Relaxed crystal structures

Zr6FeNi2 (I4/mcm), relaxed in PBE:
{"group": "I4/mcm", "cell": {"a": 6.415, "c": 16.162}, "sites": [["Zr", "8h", 0.1625, 0.6625, 0], ["Zr", "16l", 0.1694, 0.6694, 0.3328], ["Fe", "4a", 0, 0, 0.25], ["Ni", "8f", 0, 0, 0.0815]]}

Y6FeTe2 (P-62m), relaxed in PBE:
{"group": "P-62m", "cell": {"a": 8.335, "c": 4.016}, "sites": [["Y", "3f", 0.3977, 0, 0], ["Y", "3g", 0.7635, 0, 0.5], ["Fe", "1a", 0, 0, 0], ["Te", "2d", "1/3", "2/3", 0.5]]}

Zr6FeGa2 (P-62m), relaxed in PBE:
{"group": "P-62m", "cell": {"a": 7.841, "c": 3.359}, "sites": [["Zr", "3f", 0.4025, 0, 0], ["Zr", "3g", 0.7513, 0, 0.5], ["Fe", "1a", 0, 0, 0], ["Ga", "2d", "1/3", "2/3", 0.5]]}

Zr6FeZn2 (P-62m), relaxed in PBE:
{"group": "P-62m", "cell": {"a": 7.918, "c": 3.278}, "sites": [["Zr", "3f", 0.396, 0, 0], ["Zr", "3g", 0.751, 0, 0.5], ["Fe", "1a", 0, 0, 0], ["Zn", "2d", "1/3", "2/3", 0.5]]}
